Relaxed surfaces of SrMgB2O5 (P21/c)

Miller indices refer to the conventional cell with roughly a = 6.5 Å, b = 5.3 Å, c = 12.0 Å, beta = 102.7°. A slab's termination, or an adsorbate's site, needn't be the most stable one. Unless it was free, the lattice is the bulk crystal's, which may come from another functional.

A (100) slab (16 B, 8 Mg, 40 O and 8 Sr atoms), relaxed in r2SCAN:
72
Lattice="5.3332 0 0 0 12.0376 0 0 0 26.4035" pbc="T T F"
O 1.026 0.28 7.664
O 1.641 6.298 7.664
O 3.331 0.549 7.923
B 0.428 5.792 7.948
O 4.669 6.568 7.923
B 2.239 11.81 7.948
Sr 1.999 2.541 8.266
Sr 0.668 8.56 8.266
O 0.342 4.43 8.384
O 2.325 10.448 8.384
Mg 4.933 0.382 8.947
Mg 3.067 6.401 8.947
B 4.622 3.759 9.05
B 3.378 9.777 9.05
O 4.857 2.45 9.304
O 3.143 8.469 9.304
O 3.456 4.403 9.373
O 4.544 10.422 9.373
O 0.809 0.26 10.658
O 1.857 6.279 10.658
O 2.145 2.254 10.816
O 0.522 8.273 10.816
B 1.962 0.92 10.973
B 0.704 6.939 10.973
Mg 2.277 4.31 11.055
Mg 0.39 10.329 11.055
O 3.072 0.214 11.498
O 4.927 6.232 11.498
Sr 4.762 2.051 11.989
Sr 3.238 8.07 11.989
B 4.897 4.953 12.093
B 3.102 10.972 12.093
O 0.7 4.236 12.249
O 1.967 10.255 12.249
O 3.681 4.445 12.434
O 4.319 10.464 12.434
O 1.015 1.574 13.97
O 1.652 7.593 13.97
O 3.366 1.783 14.154
O 4.633 7.802 14.154
B 2.231 1.066 14.31
B 0.436 7.084 14.31
Sr 2.095 3.967 14.414
Sr 0.572 9.986 14.414
O 0.406 5.805 14.905
O 2.261 11.824 14.905
Mg 4.943 1.709 15.348
Mg 3.056 7.727 15.348
B 4.629 5.099 15.43
B 3.371 11.118 15.43
O 4.811 3.764 15.588
O 3.189 9.783 15.588
O 3.476 5.759 15.746
O 4.524 11.778 15.746
O 0.789 1.616 17.031
O 1.877 7.635 17.031
O 2.19 3.569 17.099
O 0.476 9.587 17.099
B 1.956 2.26 17.354
B 0.711 8.279 17.354
Mg 2.267 5.637 17.457
Mg 0.4 11.656 17.457
O 3.009 1.589 18.02
O 4.991 7.608 18.02
Sr 4.665 3.478 18.137
Sr 3.334 9.496 18.137
B 3.095 0.227 18.455
O 0.664 5.47 18.48
B 4.905 6.246 18.455
O 2.003 11.489 18.48
O 3.693 5.739 18.74
O 4.307 11.758 18.74

A (100) slab (16 B, 8 Mg, 40 O and 8 Sr atoms), relaxed in r2SCAN:
72
Lattice="5.3332 0 0 0 12.0376 0 0 0 26.7317" pbc="T T F"
O 0.857 0.283 7.663
O 1.81 6.301 7.663
B 1.994 0.971 7.917
O 2.17 2.326 7.854
B 0.673 6.99 7.917
O 0.497 8.344 7.854
Mg 2.092 4.352 8.101
Mg 0.575 10.371 8.101
O 3.133 0.23 8.411
O 4.867 6.249 8.411
Sr 4.782 1.973 9.026
B 4.804 4.999 9.044
Sr 3.217 7.992 9.026
B 3.195 11.018 9.044
O 0.582 4.263 9.304
O 3.578 4.488 9.341
O 2.085 10.282 9.304
O 4.422 10.507 9.341
O 0.977 1.581 11.028
O 1.69 7.6 11.028
O 3.331 1.78 11.161
O 4.669 7.799 11.161
B 2.193 1.075 11.364
Sr 2.074 3.98 11.387
B 0.473 7.093 11.364
Sr 0.592 9.998 11.387
O 0.433 5.834 12.013
O 2.234 11.853 12.013
Mg 4.878 1.762 12.401
Mg 3.121 7.781 12.401
B 4.619 5.113 12.455
B 3.381 11.132 12.455
O 4.779 3.783 12.595
O 3.22 9.802 12.595
O 3.455 5.778 12.713
O 4.544 11.797 12.713
O 0.789 1.655 14.019
O 1.878 7.673 14.019
O 2.113 3.65 14.136
O 0.554 9.669 14.136
B 1.952 2.32 14.276
Mg 2.212 5.671 14.33
B 0.714 8.338 14.276
Mg 0.455 11.69 14.33
O 3.1 1.599 14.719
O 4.9 7.618 14.719
Sr 4.741 3.453 15.345
Sr 3.259 9.472 15.345
B 3.14 0.339 15.368
B 4.86 6.358 15.368
O 0.665 5.653 15.571
O 2.002 11.672 15.571
O 3.644 5.851 15.703
O 4.356 11.87 15.703
O 0.911 2.945 17.391
O 3.249 3.17 17.428
O 1.755 8.964 17.391
O 4.751 9.189 17.428
B 2.138 2.433 17.688
Sr 2.116 5.459 17.706
B 0.529 8.452 17.688
Sr 0.551 11.478 17.706
O 2.201 1.184 18.321
O 0.466 7.203 18.321
Mg 4.758 3.081 18.63
Mg 3.241 9.099 18.63
B 3.339 0.443 18.815
B 4.661 6.462 18.815
O 4.837 5.107 18.877
O 3.163 11.126 18.877
O 4.476 1.132 19.069
O 3.524 7.15 19.069
